Relaxed surfaces of BaNi2F6 (P-31m)

Miller indices refer to the conventional cell with roughly a = 5.4 Å, c = 5.6 Å. A slab's termination, or an adsorbate's site, needn't be the most stable one. Unless it was free, the lattice is the bulk crystal's, which may come from another functional.

A (10-11) slab (3 Ba, 18 F and 6 Ni atoms, net moment 12 μB), relaxed in r2SCAN+U:
27
Lattice="5.3058 0 0 2.6529 7.2507 0 0 0 25.2243" pbc="T T F"
F 4.339 0.336 7.931
F 3.249 3.077 8.125
Ni 2.769 1.268 8.607
F 4.434 6.776 8.812
Ba 5.264 4.307 9.08
F 1.053 1.964 9.356
Ni 5.365 0.219 9.614
F 7.306 5.628 10.092
F 3.775 1.263 10.307
F 4.328 4.543 11.45
F 0.733 0.073 11.514
Ni 2.652 5.528 11.999
F 1.65 3.82 12.351
Ba 2.653 1.427 12.612
F 6.309 6.284 12.873
Ni 5.306 4.576 13.225
F 4.573 2.781 13.71
F 3.631 5.562 13.775
F 1.531 1.591 14.917
F 5.958 4.477 15.132
Ni 5.246 2.635 15.61
F 4.253 0.89 15.868
Ba 2.695 5.798 16.144
F 3.525 3.328 16.413
Ni 2.537 1.586 16.617
F 4.71 7.028 17.099
F 0.967 2.518 17.293

A (2-1-12) slab (9 Ba, 54 F and 18 Ni atoms, net moment 36 μB), relaxed in r2SCAN+U:
81
Lattice="7.7208 0 0 0 9.1899 0 0 0 33.7286" pbc="T T F"
F 0.304 0 8.141
F 2.213 1.998 9.094
F 2.213 7.192 9.094
Ba 3.862 0 9.365
Ni 0.35 1.494 9.405
Ni 0.35 7.696 9.405
F 6.076 1.569 9.635
F 6.076 7.62 9.635
F 5.414 4.595 9.85
F 0.872 0 10.638
F 0.251 3.071 10.591
F 0.251 6.119 10.591
Ba 2.42 4.595 10.761
Ni 6.006 3.086 11.021
Ni 6.006 6.104 11.021
F 4.074 2.755 11.489
F 4.074 6.435 11.489
F 4.03 0 11.818
F 6.216 4.595 12.326
F 6.263 1.781 12.554
F 6.263 7.409 12.554
Ni 4.328 1.532 13.056
Ni 4.328 7.657 13.056
Ba 0.329 0 13.174
F 2.371 1.621 13.504
F 2.174 4.595 13.548
F 2.371 7.569 13.504
F 4.831 0 14.288
F 4.426 2.883 14.526
F 4.426 6.307 14.526
Ni 2.455 3.073 14.88
Ba 6.333 4.595 14.921
Ni 2.455 6.117 14.88
F 0.494 2.85 15.316
F 0.494 6.34 15.316
F 0.203 0 15.679
F 2.735 4.595 16.153
F 2.59 1.742 16.405
F 2.59 7.447 16.405
Ba 4.503 0 16.864
Ni 0.643 1.561 16.864
Ni 0.643 7.629 16.864
F 6.417 1.742 17.323
F 6.417 7.447 17.323
F 6.271 4.595 17.576
F 1.083 0 18.05
F 0.791 2.85 18.413
F 0.791 6.34 18.413
Ni 6.552 3.073 18.848
Ba 2.673 4.595 18.808
Ni 6.552 6.117 18.848
F 4.58 2.883 19.203
F 4.58 6.307 19.203
F 4.176 0 19.441
F 6.636 1.621 20.224
F 6.832 4.595 20.181
F 6.636 7.569 20.224
Ba 0.957 0 20.555
Ni 4.679 1.532 20.672
Ni 4.679 7.657 20.672
F 2.744 1.781 21.175
F 2.744 7.409 21.175
F 2.79 4.595 21.403
F 4.976 0 21.911
F 4.932 2.755 22.239
F 4.932 6.435 22.239
Ni 3 3.086 22.708
Ni 3 6.104 22.708
Ba 6.586 4.595 22.967
F 0.414 0 23.09
F 1.035 3.071 23.138
F 1.035 6.119 23.138
F 3.592 4.595 23.879
F 2.931 1.569 24.094
F 2.931 7.62 24.094
Ni 0.936 1.494 24.324
Ni 0.936 7.696 24.324
Ba 5.144 0 24.364
F 6.793 1.998 24.634
F 6.793 7.192 24.634
F 0.982 0 25.587

A (11-20) slab (4 Ba, 24 F and 8 Ni atoms, net moment 16 μB), relaxed in r2SCAN+U:
36
Lattice="5.6089 0 0 0 9.1899 0 0 0 25.7454" pbc="T T F"
F 1.516 2.874 8.069
F 1.516 6.316 8.069
F 1.194 0 8.676
Ni 2.417 1.524 9.034
Ni 2.417 7.666 9.034
Ba 0.015 4.595 9.112
F 3.6 0 9.483
F 3.837 2.755 9.809
F 3.837 6.435 9.809
F 1.525 1.88 10.756
F 1.525 7.31 10.756
F 1.821 4.595 10.882
Ba 5.483 0 11.298
Ni 2.884 3.088 11.585
Ni 2.884 6.101 11.585
F 4.152 4.595 12.124
F 3.813 1.578 12.469
F 3.813 7.612 12.469
F 1.796 3.017 13.276
F 1.796 6.173 13.276
F 1.457 0 13.622
Ni 2.725 1.506 14.16
Ni 2.725 7.683 14.16
Ba 0.125 4.595 14.447
F 3.788 0 14.863
F 4.084 2.715 14.99
F 4.084 6.475 14.99
F 1.772 1.84 15.936
F 1.772 7.349 15.936
F 2.009 4.595 16.262
Ba 5.594 0 16.634
Ni 3.192 3.071 16.712
Ni 3.192 6.119 16.712
F 4.415 4.595 17.069
F 4.093 1.721 17.677
F 4.093 7.469 17.677

A (21-31) slab (7 Ba, 42 F and 14 Ni atoms, net moment 28 μB), relaxed in r2SCAN+U:
63
Lattice="7.7208 0 0 1.3946 10.6756 0 0 0 27.9914" pbc="T T F"
F 1.48 8.57 8.334
F 7.412 6.317 8.745
F 5.633 3.854 8.764
Ni 1.571 6.773 9.026
Ni 7.39 4.432 9.22
F 1.642 4.756 9.221
F 3.504 6.835 9.361
Ba 0.233 0.069 9.453
F 2.969 1.008 9.713
F 7.792 2.557 9.901
Ba 3.724 3.628 10.396
Ni 5.094 10.151 10.645
F 7.042 10.561 10.642
F 3.219 9.544 10.927
F 1.514 7.286 10.962
F 6.976 4.697 11.126
F 5.424 8.265 11.086
Ni 3.512 7.548 11.183
Ni 7.494 2.92 11.87
F 5.554 2.395 11.974
F 4.008 5.765 11.961
F 1.711 3.322 12.187
F 3.757 0.293 12.424
F 7.69 0.915 12.365
Ba 7.154 6.876 12.443
Ni 5.716 0.507 12.612
F 3.381 8.034 13.134
F 7.315 9.332 13.399
F 1.54 5.922 13.645
F 7.318 3.776 13.669
Ni 3.498 6.211 13.889
Ba 3.218 10.437 13.996
Ni 1.543 3.988 14.102
F 3.501 4.277 14.346
F 5.444 6.423 14.322
F 5.447 0.867 14.592
F 1.66 2.166 14.858
Ni 7.046 9.692 15.38
Ba 5.608 3.324 15.548
F 5.071 9.284 15.627
F 9.005 9.907 15.568
F 3.33 6.877 15.804
F 1.033 4.434 16.03
F 7.208 7.804 16.018
Ni 5.267 7.28 16.121
Ni 1.529 2.652 16.808
F 7.337 1.934 16.905
F 5.786 5.503 16.865
F 3.526 2.913 17.029
F 1.822 0.655 17.064
Ni 7.667 0.049 17.346
F 7.114 10.314 17.35
Ba 1.317 6.571 17.595
F 4.969 7.643 18.09
F 2.072 9.191 18.278
Ba 4.808 10.13 18.539
F 1.536 3.364 18.631
F 3.398 5.443 18.77
Ni 5.372 5.767 18.771
Ni 3.47 3.426 18.965
F 5.35 3.883 19.247
F 7.129 6.346 19.228
F 3.561 1.629 19.658

A (11-22) slab (6 Ba, 36 F and 12 Ni atoms, net moment 24 μB), relaxed in r2SCAN+U:
54
Lattice="7.7208 0 0 0 9.1899 0 0 0 26.0112" pbc="T T F"
F 2.752 0 7.757
F 5.296 0 8.057
Ni 3.899 1.505 8.323
F 5.145 2.959 8.276
F 5.145 6.231 8.276
Ni 3.899 7.685 8.323
F 2.181 2.449 8.473
F 2.181 6.741 8.473
Ba 0.301 0 8.572
Ba 1.779 4.595 9.918
F 7.195 1.82 10.045
F 6.882 4.595 10.049
F 7.195 7.37 10.045
Ni 5.605 3.072 10.19
Ni 5.605 6.118 10.19
F 4.178 1.616 10.271
F 4.178 7.574 10.271
F 4.33 4.595 10.697
F 1.167 0 11.47
Ni 7.59 1.538 12.006
F 1.208 3.013 12.023
F 1.208 6.177 12.023
Ni 7.59 7.652 12.006
F 5.983 2.731 12.147
F 5.983 6.459 12.147
F 6.36 0 12.155
Ba 3.801 0 12.267
Ba 5.315 4.595 13.745
F 3.133 1.864 13.864
F 2.756 4.595 13.856
F 3.133 7.325 13.864
F 0.187 1.582 13.988
Ni 1.526 3.057 14.006
Ni 1.526 6.133 14.006
F 0.187 7.608 13.988
F 0.228 4.595 14.541
F 4.786 0 15.314
F 4.937 2.979 15.74
F 4.937 6.211 15.74
Ni 3.511 1.523 15.821
Ni 3.511 7.667 15.821
F 2.233 0 15.963
F 1.92 2.775 15.966
F 1.92 6.415 15.966
Ba 7.336 0 16.093
Ba 1.094 4.595 17.44
F 6.934 2.146 17.538
F 6.934 7.044 17.538
F 3.97 1.636 17.735
Ni 5.217 3.09 17.689
Ni 5.217 6.1 17.689
F 3.97 7.554 17.735
F 3.82 4.595 17.955
F 6.363 4.595 18.254

A (11-22) slab (9 Ba, 54 F and 18 Ni atoms, net moment 36 μB), relaxed in r2SCAN+U:
81
Lattice="7.7208 0 0 0 9.1899 0 0 0 31.7929" pbc="T T F"
F 2.751 0 7.748
F 5.294 0 8.038
Ni 3.9 1.506 8.309
F 5.161 2.946 8.263
F 5.161 6.244 8.263
Ni 3.9 7.683 8.309
Ba 0.291 0 8.546
F 2.177 2.442 8.459
F 2.177 6.748 8.459
Ba 1.791 4.595 9.908
F 6.897 4.595 10.023
F 7.155 1.783 10.054
F 7.155 7.406 10.054
Ni 5.606 3.083 10.184
Ni 5.606 6.106 10.184
F 4.178 1.624 10.259
F 4.178 7.566 10.259
F 4.326 4.595 10.621
F 1.123 0 11.482
Ni 7.57 1.551 12.004
F 1.285 2.942 11.974
F 1.285 6.248 11.974
Ni 7.57 7.639 12.004
Ba 3.752 0 12.208
F 5.992 2.79 12.155
F 5.992 6.4 12.155
F 6.337 0 12.276
F 2.86 4.595 13.788
F 3.109 1.769 13.934
Ba 5.429 4.595 13.927
F 3.109 7.421 13.934
F 0.194 1.64 13.974
Ni 1.587 3.08 13.969
Ni 1.587 6.109 13.969
F 0.194 7.55 13.974
F 0.292 4.595 14.257
F 4.689 0 15.55
F 4.97 2.853 15.834
F 4.97 6.337 15.834
Ba 7.292 0 15.896
Ni 3.432 1.553 15.896
Ni 3.432 7.636 15.896
F 1.894 2.853 15.959
F 1.894 6.337 15.959
F 2.175 0 16.243
F 6.572 4.595 17.536
F 6.67 1.64 17.819
Ni 5.277 3.08 17.824
Ni 5.277 6.109 17.824
F 6.67 7.55 17.819
F 3.755 1.769 17.859
Ba 1.435 4.595 17.866
F 3.755 7.421 17.859
F 4.004 4.595 18.005
F 0.527 0 19.517
Ba 3.112 0 19.585
F 0.872 2.79 19.638
F 0.872 6.4 19.638
Ni 7.015 1.551 19.789
F 5.579 2.942 19.819
F 5.579 6.248 19.819
Ni 7.015 7.639 19.789
F 5.74 0 20.311
F 2.538 4.595 21.172
F 2.686 1.624 21.534
F 2.686 7.566 21.534
Ni 1.258 3.083 21.609
Ni 1.258 6.106 21.609
F 7.43 1.783 21.739
F 7.43 7.406 21.739
F 7.687 4.595 21.77
Ba 5.072 4.595 21.885
Ba 6.573 0 23.246
F 4.686 2.442 23.334
F 4.686 6.748 23.334
Ni 2.963 1.506 23.484
F 1.703 2.946 23.53
F 1.703 6.244 23.53
Ni 2.963 7.683 23.484
F 1.569 0 23.755
F 4.112 0 24.044
